Relaxed point defects in TaCuAu2Te4 (I222)

Each is one defect in a periodic cell, named by the atoms that it adds and removes. Nearby atoms may have rearranged, and its site needn't be the most stable one. Unless it was free, the lattice is the bulk crystal's, which may come from another functional.

One interstitial H atom (Au12Cu6HTa6Te24, charge +1), loosely relaxed in r2SCAN+rVV10:
49
Lattice="-9.5496 6.0423 2.9589 9.5496 6.0423 -2.9589 0 0 -11.8358" pbc="T T T"
Te 5.023 4.277 -12.978
Cu 6.44 5.84 -11.547
Cu 0.177 6.021 -11.52
Au 0.073 11.803 -11.324
Au 2.271 7.367 -10.494
Te -1.686 1.558 -10.17
H 0.386 3.022 -10.165
Te -1.386 7.642 -10.194
Te 5.112 7.62 -10.212
Te 1.589 4.261 -10.124
Te -4.876 4.217 -10.046
Te 1.896 10.385 -10.013
Ta 0.061 6.028 -8.668
Ta -6.283 5.95 -8.623
Ta 6.488 5.972 -8.63
Au -3.059 5.846 -8.416
Au 3.539 6.368 -8.264
Au -0.643 0.485 -7.926
Te 1.809 1.515 -7.237
Te -1.257 4.341 -7.162
Te -4.785 7.643 -7.187
Te 1.473 7.723 -7.163
Te 5.005 4.483 -7.046
Te -1.742 10.169 -7.025
Cu -6.234 5.917 -5.612
Cu 0.087 5.922 -5.642
Cu 6.488 6.024 -5.63
Au 0.091 11.834 -5.396
Au -3.796 6.594 -4.889
Au 2.525 6.645 -4.902
Te -1.573 1.657 -4.269
Te -1.343 7.599 -4.259
Te 5.003 7.609 -4.217
Te -4.895 4.158 -4.081
Te 1.435 4.174 -4.134
Te 1.862 10.361 -4.066
Ta -6.334 5.912 -2.712
Ta 0.062 5.934 -2.714
Ta 6.389 5.893 -2.719
Au 3.273 5.796 -2.42
Au -3.047 5.871 -2.368
Au -0.609 0.61 -1.973
Te -4.859 7.692 -1.362
Te 1.853 1.569 -1.279
Te 1.569 7.645 -1.316
Te -1.724 10.234 -1.192
Te -1.276 4.387 -1.076
Cu -6.28 5.954 0.268
Au -3.846 6.68 0.928

One interstitial H atom (Au12Cu6HTa6Te24, charge -1), loosely relaxed in r2SCAN+rVV10:
49
Lattice="-9.5496 6.0423 2.9589 9.5496 6.0423 -2.9589 0 0 -11.8358" pbc="T T T"
Te 5.019 4.387 -12.964
Cu 6.442 6.113 -11.684
Cu 0.079 5.936 -11.478
Au 0.137 11.844 -11.34
Au 2.532 6.529 -10.874
Te -1.663 1.63 -10.377
Te 4.946 7.652 -10.239
Te -4.984 4.155 -10.14
Te -1.362 7.621 -10.141
Te 1.903 10.403 -10.022
Te 1.386 4.191 -9.901
Ta -6.296 5.949 -8.68
Ta 6.491 6.088 -8.719
Au -3.12 5.469 -8.482
Ta 0.057 6.107 -8.491
Au 3.352 5.782 -8.37
Au -1.027 1.408 -7.645
Te -4.678 7.576 -7.322
Te 1.819 7.82 -7.335
Te -1.53 10.569 -7.252
Te 1.971 1.59 -7.236
Te 5.231 4.298 -7.239
Te -1.339 4.089 -7.11
H -0.848 6.72 -6.949
Cu -6.196 5.946 -5.68
Cu 6.486 5.915 -5.709
Cu -0.087 5.972 -5.605
Au 2.406 6.61 -5.058
Au -3.764 6.621 -4.962
Te 4.952 7.523 -4.352
Te -1.632 1.705 -4.206
Te -1.359 7.676 -4.19
Te -4.849 4.204 -4.103
Te 1.399 4.194 -4.136
Te 1.813 10.492 -4.144
Ta 6.391 5.916 -2.794
Ta -6.241 5.986 -2.718
Ta 0.054 5.974 -2.703
Au 3.281 5.821 -2.573
Au -9.322 6.1 -2.588
Au -3.075 5.887 -2.417
Au -0.708 0.689 -1.898
Te 1.834 1.599 -1.291
Te -4.789 7.733 -1.294
Te 1.587 7.652 -1.314
Te -1.709 10.208 -1.191
Te -1.319 4.383 -1.114
Cu -6.285 6.015 0.235
Au -3.881 6.731 1.05
